Relaxed structures: amorphous Zr54La46 oxynitride with 11% N

A learned potential made each cell by melting and quenching, and DFT then relaxed it at 0 K.

A cell of the glass, with its volume free (La17N7O55Zr20), relaxed in r2SCAN+rVV10:
99
Lattice="11.3204 0 0 0 11.3204 0 0 0 11.3204" pbc="T T T"
O 3.127 6.479 0.151
O 3.567 1.074 0.979
O 5.531 6.323 1.039
O 0.846 1.561 1.099
Zr 4.165 8.061 1.096
O 2.7 9.52 1.099
N 4.585 3.552 1.25
O 11.283 6.677 1.301
La 10.155 8.538 1.261
O 5.932 9.117 1.409
Zr 2.42 2.904 1.625
O 1.143 4.43 1.568
La 10.079 4.249 1.739
Zr 10.343 0.677 1.803
O 7.34 2.738 1.839
Zr 5.448 1.685 1.898
Zr 6.398 4.701 2.082
O 8.277 5.562 2.078
O 0.035 10.392 2.532
O 8.689 11.014 2.774
La 2.349 10.913 2.88
O 5.952 0.101 3.09
O 10.051 2.205 3.07
O 3.651 7.612 3.05
O 8.589 8.346 3.115
Zr 6.909 9.544 3.161
La 1.475 6.316 3.25
N 2.395 2.289 3.558
O 5.579 2.73 3.767
O 3.517 5.094 3.834
O 10.78 5.096 3.866
O 6.274 5.574 3.956
La 7.804 1.513 4.057
O 0.626 8.229 4.374
La 8.69 5.969 4.478
O 5.959 8.278 4.499
Zr 4.614 6.624 4.628
La 9.961 9.736 4.62
Zr 3.895 3.256 4.705
La 0.176 2.994 4.883
O 3.191 10.159 4.954
O 8.595 3.647 5.218
O 7.591 10.167 5.261
O 0.53 10.669 5.736
O 1.675 4.528 5.85
O 2.82 7.166 5.943
O 8.941 7.868 5.894
Zr 1.812 9.028 5.878
N 9.359 0.978 6.071
O 3.56 1.941 6.238
O 4.547 4.347 6.449
Zr 6.933 8.305 6.414
O 5.581 6.75 6.649
O 6.726 1.48 6.697
La 4.354 11.269 6.823
O 0.791 2.077 6.95
Zr 8.31 2.712 6.923
O 10.333 5.791 6.966
Zr 1.147 6.034 7.063
Zr 11.009 0.45 7.165
Zr 7.81 11.043 7.231
O 0.5 7.981 7.297
N 6.164 9.719 7.635
La 2.634 3.313 7.843
Zr 9.768 7.842 7.818
O 2.714 9.688 7.76
N 9.552 9.946 7.826
Zr 5.82 4.91 7.872
N 7.741 4.333 8.192
O 7.77 7.414 8.212
La 4.043 7.786 8.302
O 9.753 2.592 8.424
O 0.554 4.464 8.648
O 2.508 6.047 8.551
Zr 9.831 4.735 8.672
O 0.094 0.169 9.149
O 7.859 0.33 9.209
O 4.572 0.257 9.268
O 4.893 3.49 9.257
O 5.431 6.157 9.436
O 2.371 1.394 9.533
O 9.958 6.631 9.574
Zr 9.682 10.566 9.94
La 2.129 10.343 10.14
La 0.229 2.242 10.162
Zr 4.145 1.856 10.392
O 4.317 8.832 10.366
La 6.2 10.267 10.364
La 7.843 2.49 10.526
La 7.556 6.663 10.511
O 2.672 3.735 10.697
O 9.962 4.133 10.705
La 1.097 5.768 10.741
O 8.448 9.103 10.84
O 11.26 9.47 10.758
Zr 4.511 4.953 11.002
N 9.646 0.949 11.246
O 6.773 4.544 11.17
O 6.015 1.187 11.292

A cell of the glass, with its volume free (La17N7O55Zr20), relaxed in r2SCAN+rVV10:
99
Lattice="11.4863 0 0 0 11.4863 0 0 0 11.4863" pbc="T T T"
O 7.774 0.699 0.009
O 4.478 0.99 0.207
O 2.056 2.621 0.212
La 9.362 6.52 0.247
O 5.385 3.907 0.306
La 6.795 9.599 0.34
O 10.54 10.862 0.289
Zr 6.138 1.915 0.407
N 5.263 7.492 0.441
N 2.428 8.758 0.614
O 1.612 11.371 0.702
La 0.26 4.094 0.911
N 2.562 5.36 0.911
O 10.847 1.964 1.009
N 0.171 7.184 0.986
Zr 0.49 9.381 0.979
Zr 6.068 5.789 1.292
La 9.167 0.741 2.045
O 7.771 6.553 1.964
O 5.178 10.124 1.999
La 2.829 1.379 2.271
O 6.714 1.499 2.292
La 3.865 8.278 2.293
O 10.263 5.281 2.359
O 8.199 10.091 2.54
O 4.24 3.288 2.786
Zr 3.045 4.988 2.807
O 4.786 6.128 2.943
O 6.939 4.268 2.965
N 11.395 9.118 3.022
O 1.489 3.602 3.068
Zr 11.399 6.949 3.065
O 2.106 6.804 3.428
Zr 8.58 5.388 3.601
Zr 5.911 2.716 3.84
La 6.256 10.837 3.871
O 1.841 0.215 3.976
Zr 9.37 9.208 4.015
N 9.513 7.227 4.079
O 4.658 1.054 4.297
O 10.195 11.341 4.254
O 9.535 3.786 4.545
O 7.753 1.424 4.67
Zr 0.519 10.331 4.678
O 0.328 5.944 4.978
La 0.221 3.435 5.077
O 2.162 9.07 5.422
Zr 1.98 7.049 5.515
O 8.046 9.985 5.504
O 7.891 5.664 5.614
O 5.088 9.841 5.602
O 5.89 3.401 5.738
O 10.777 9.047 5.744
Zr 8.83 0.354 5.906
La 3.361 11.304 5.885
O 3.309 5.673 6.092
La 5.722 5.904 6.355
O 10.363 1.656 6.532
La 8.319 3.445 6.491
La 10.058 6.839 6.635
O 0.963 11.148 6.674
O 1.715 2.5 6.853
O 11.17 4.482 7.252
O 1.081 6.994 7.318
N 7.47 0.845 7.467
La 6.255 9.925 7.721
Zr 0.468 1.283 7.835
La 5.231 2.234 7.885
O 4.453 0.029 7.978
La 2.083 4.763 8.036
O 6.389 4.455 8.052
O 5.688 7.469 8.071
La 0.932 9.168 8.084
O 10.086 8.618 8.327
O 8.971 5.494 8.545
O 8.977 2.89 8.765
O 3.568 3.283 9.135
Zr 10.548 4.24 9.18
O 1.445 0.091 9.347
O 10.269 0.293 9.305
Zr 8.264 1.008 9.356
O 0.239 2.56 9.529
O 2.847 8.333 9.454
O 7.893 10.42 9.492
Zr 7.573 4.401 9.657
O 6.667 2.419 9.887
O 3.396 5.812 9.933
Zr 4.724 7.505 9.87
O 0.563 5.398 10.047
O 5.302 9.49 9.956
Zr 9.785 9.724 9.95
O 0.243 8.865 10.381
La 3.296 10.64 10.518
O 7.099 5.833 10.889
Zr 0.297 0.911 11.005
Zr 3.48 3.944 11.038
O 9.458 4.291 10.962
Zr 1.763 7.049 11.053
O 8.832 8.65 11.316

A cell of the glass, with its volume free (La17N7O55Zr20), relaxed in r2SCAN+rVV10:
99
Lattice="11.2516 0 0 0 11.2516 0 0 0 11.2516" pbc="T T T"
La 5.019 1.214 0.101
La 8.625 4.542 0.248
O 7.155 11.095 0.228
O 1.736 9.531 0.582
La 2.6 4.175 1.096
O 7.17 6.151 1.254
O 0.154 7.541 1.336
O 8.67 9.097 1.396
O 0.521 1.061 1.477
Zr 2.45 7.843 1.472
O 4.422 7.857 1.454
La 6.208 9.371 1.694
N 10.5 4.57 1.793
La 10.724 10.024 1.781
O 4.022 2.457 1.975
O 4.742 5.161 2.263
O 1.916 6.051 2.421
Zr 10.73 2.67 2.519
O 9.155 1.295 2.58
O 4.512 10.681 2.676
Zr 11.028 6.192 2.899
O 1.485 2.944 2.952
La 2.674 0.756 3.103
Zr 6.807 5.985 3.178
Zr 4.949 3.531 3.483
O 2.246 8.679 3.475
O 7.15 3.805 3.583
Zr 7.486 1.272 3.742
O 6.515 7.911 3.708
O 10.53 8.218 3.824
O 7.241 10.533 3.866
O 0.223 10.892 3.923
O 8.759 5.957 3.997
O 5.519 1.648 4.171
La 3.204 6.37 4.353
N 10.471 2.957 4.55
N 0.775 5.553 4.694
O 5.406 5.578 4.792
Zr 0.787 9.057 4.81
N 3.454 3.675 4.852
La 5.112 9.889 4.879
Zr 1.374 3.506 5.027
La 8.469 8.52 5.018
Zr 8.656 4.114 5.189
Zr 10.499 0.934 5.348
O 3.477 0.136 5.494
N 8.202 1.954 5.504
O 1.209 1.506 5.625
O 9.219 10.531 6.031
O 1.723 7.686 6.05
O 4.295 7.739 6.079
O 0.779 10.258 6.448
La 4.961 2.074 6.478
O 7.359 5.055 6.513
Zr 0.313 6.082 6.578
O 6.235 11.09 6.672
O 9.835 4.918 6.792
Zr 5.652 6.162 6.752
O 10.233 7.723 6.771
O 1.047 4.077 7.025
O 6.961 7.795 6.98
Zr 2.204 0.354 7.069
Zr 8.06 0.636 7.227
O 10.285 1.135 7.391
O 5.052 4.279 7.646
O 3.009 2.054 7.669
Zr 2.861 7.921 7.754
O 3.409 9.987 8.015
O 1.668 6.263 8.216
La 8.576 6.495 8.23
La 10.599 9.918 8.242
La 10.499 3.276 8.398
O 8.095 2.339 8.546
O 4.497 7.005 8.563
La 5.823 9.639 8.602
La 2.88 4.184 8.667
N 8.152 10.686 8.934
O 1.175 0.204 9.043
O 5.481 1.544 8.96
O 1.481 8.695 9.182
Zr 6.268 3.407 9.336
O 7.083 5.286 9.651
O 10.047 5.259 9.658
O 9.744 8.156 9.683
Zr 2.617 10.256 10.147
O 1.303 3.224 10.265
La 0.401 6.846 10.326
Zr 8.353 1.173 10.413
O 6.786 8.317 10.371
O 4.5 3.977 10.464
O 4.549 10.139 10.563
O 10.009 2.384 10.691
Zr 8.459 9.358 10.682
Zr 0.618 1.338 10.767
O 10.148 10.937 10.815
La 5.246 6.354 10.992
O 2.652 0.829 11.106
N 7.103 2.684 11.109
O 2.648 6.413 11.15

A cell of the glass, with its volume free (La17N7O55Zr20), relaxed in r2SCAN+rVV10:
99
Lattice="11.3428 0 0 0 11.3428 0 0 0 11.3428" pbc="T T T"
Zr 9.674 5.293 0.238
La 4.56 6.615 0.235
O 2.728 8.076 0.428
La 4.596 2.79 0.541
O 0.305 4.829 0.57
O 6.191 8.223 1.098
O 9.431 7.044 1.172
La 0.691 2.563 1.349
La 5.995 10.643 1.419
O 6.774 1.53 1.462
Zr 2.135 9.761 1.524
N 1.12 0.202 1.737
O 3.237 5.4 1.677
O 0.295 8.957 1.91
O 8.453 10.048 1.914
Zr 10.574 10.681 1.908
O 9.775 1.479 2.033
O 6.008 4.097 2.06
La 7.072 6.219 2.22
La 1.271 6.535 2.2
O 9.131 4.542 2.343
O 3.259 2.525 2.409
O 3.835 10.412 2.543
Zr 7.652 2.956 2.676
O 2.496 8.307 3.291
O 0.506 2.456 3.692
La 2.431 0.958 3.841
La 4.043 4.467 3.761
O 5.273 6.839 3.784
O 6.242 9.836 3.758
Zr 4.441 8.726 3.876
O 8.233 6.983 4.045
La 8.532 9.192 4.03
O 11.206 6.326 4.149
O 10.409 10.862 4.071
Zr 10.002 1.621 4.223
N 7.88 1.734 4.345
O 7.455 4.512 4.268
Zr 9.487 5.386 4.313
O 2.29 5.689 4.574
O 9.912 3.571 5.128
O 2.791 2.916 5.293
La 6.235 0.051 5.527
O 1.438 10.51 5.497
La 1.649 7.604 5.627
O 3.997 0.694 5.669
O 5.347 3.841 5.809
La 0.88 4.072 5.757
La 6.604 6.173 5.813
N 4.045 9.234 5.766
O 8.554 10.452 5.992
O 10.569 1.271 6.202
Zr 10.87 10.554 6.312
La 7.714 3.197 6.406
O 9.121 5.836 6.465
O 10.742 8.525 6.5
O 6.996 8.261 6.673
Zr 4.126 2.57 6.8
O 4.529 6.639 6.851
Zr 2.893 10.753 6.922
O 0.685 6.071 7.276
O 6.031 1.734 7.357
Zr 5.104 8.537 7.59
Zr 8.061 9.73 7.813
O 0.572 3.09 7.887
Zr 10.221 6.83 7.867
N 6.092 10.409 7.884
O 3.315 3.995 8.01
O 1.023 11.023 7.998
O 6.652 4.888 8.064
Zr 10.518 1.727 8.246
N 3.555 0.95 8.33
O 3.159 9.171 8.259
N 9.737 10.991 8.298
Zr 4.513 5.526 8.545
O 8.823 2.702 8.572
O 8.912 8.226 8.885
Zr 5.562 0.612 9.171
O 5.282 7.486 9.325
O 0.315 8.234 9.302
La 1.259 4.596 9.511
O 10.215 5.63 9.569
Zr 11.122 10.23 9.608
N 2.886 6.266 9.67
Zr 2.248 8.185 9.761
Zr 7.228 4.169 9.859
Zr 2.354 0.81 9.975
O 0.049 1.147 10.063
O 6.466 2.24 10.102
O 5.239 4.618 10.364
O 7.012 10.784 10.492
O 1.765 10.223 10.632
O 2.327 2.64 10.826
O 4.241 0.489 10.912
La 8.54 1.155 11.046
O 7.592 5.834 11.05
O 8.749 3.471 11.225
La 8.223 8.484 11.166
O 9.992 10.387 11.242

A cell of the glass, with its volume free (La17N7O55Zr20), relaxed in r2SCAN+rVV10:
99
Lattice="11.2743 0 0 0 11.2743 0 0 0 11.2743" pbc="T T T"
O 8.468 3.762 0.052
O 4.952 0.641 0.333
Zr 9.921 8.162 0.799
O 8.514 9.76 0.799
Zr 6.644 10.64 0.757
La 3.926 7.443 1.242
Zr 1.009 10.271 1.222
Zr 7.714 2.325 1.314
La 0.205 2.486 1.293
O 3.012 9.868 1.296
La 3.89 2.88 1.38
N 10.599 0.33 1.524
O 8.725 6.743 1.462
O 0.122 4.902 1.752
O 0.628 8.182 1.762
O 5.584 9.312 1.888
O 6.004 6.464 2.008
O 3.612 5.071 2.3
O 9.286 2.749 2.436
O 6.187 3.116 2.386
N 7.366 0.438 2.52
O 1.943 2.45 2.796
La 7.304 8.076 2.999
O 9.756 8.97 2.963
Zr 9.291 11.01 2.973
O 1.145 10.356 3.275
La 1.691 4.973 3.57
La 3.71 9.839 3.692
La 5.662 5.069 3.757
Zr 0.527 8.42 3.847
La 9.427 4.498 3.941
O 2.424 7.655 4.166
La 6.288 1.638 4.447
O 10.841 6.637 4.468
O 9.83 0.688 4.616
O 4.418 3.062 4.567
O 7.939 6.29 4.617
O 5.174 8.195 4.668
La 1.008 1.113 4.805
O 0.098 3.653 4.906
O 7.936 9.035 5.116
O 7.777 3.233 5.313
N 4.992 11.088 5.391
O 2.22 10.335 5.547
O 10.877 9.067 5.58
Zr 9.315 7.592 5.665
O 2.376 5.288 5.762
N 4.945 5.521 5.977
Zr 3.701 7.066 6.045
Zr 6.136 9.478 6.103
Zr 3.691 3.644 6.38
O 2.636 1.692 6.479
La 9.131 1.346 6.791
O 9.47 5.97 6.917
Zr 3.488 10.907 6.907
O 0.082 0.428 6.983
La 0.428 4.911 6.997
La 7.076 4.905 7.162
N 4.397 9.027 7.192
O 7.249 10.993 7.403
Zr 11.165 9.759 7.491
O 9.386 8.525 7.637
O 5.115 3.3 7.743
O 6.857 8.252 7.736
O 10.584 2.907 7.806
O 0.368 7.465 7.991
O 2.289 3.801 8.064
N 3.24 6.887 8.182
O 7.905 2.756 8.343
O 1.645 9.875 8.456
La 1.333 1.779 8.729
O 5.892 6.001 8.758
Zr 7.885 9.597 8.801
O 9.684 10.76 8.823
O 3.761 0.567 8.899
Zr 9.809 6.851 8.942
Zr 5.117 7.933 8.927
O 8.483 5.319 9.211
La 5.984 1.708 9.323
Zr 1.924 7.896 9.265
Zr 9.393 3.468 9.507
La 3.906 4.884 9.523
O 11.022 4.858 9.498
O 6.199 9.732 10.025
O 8.595 7.96 10.14
O 3.545 8.895 10.146
O 10.605 1.9 10.359
O 11.023 7.093 10.643
Zr 3.528 10.835 10.682
O 5.333 3.456 10.806
O 2.353 6.497 10.836
O 5.056 6.859 10.798
Zr 9.721 0.091 10.853
N 7.797 0.918 10.936
O 11.054 9.701 10.968
O 2 3.665 11.111
O 1.829 0.526 11.157
Zr 0.782 5.354 11.194
La 7.132 5.821 11.152
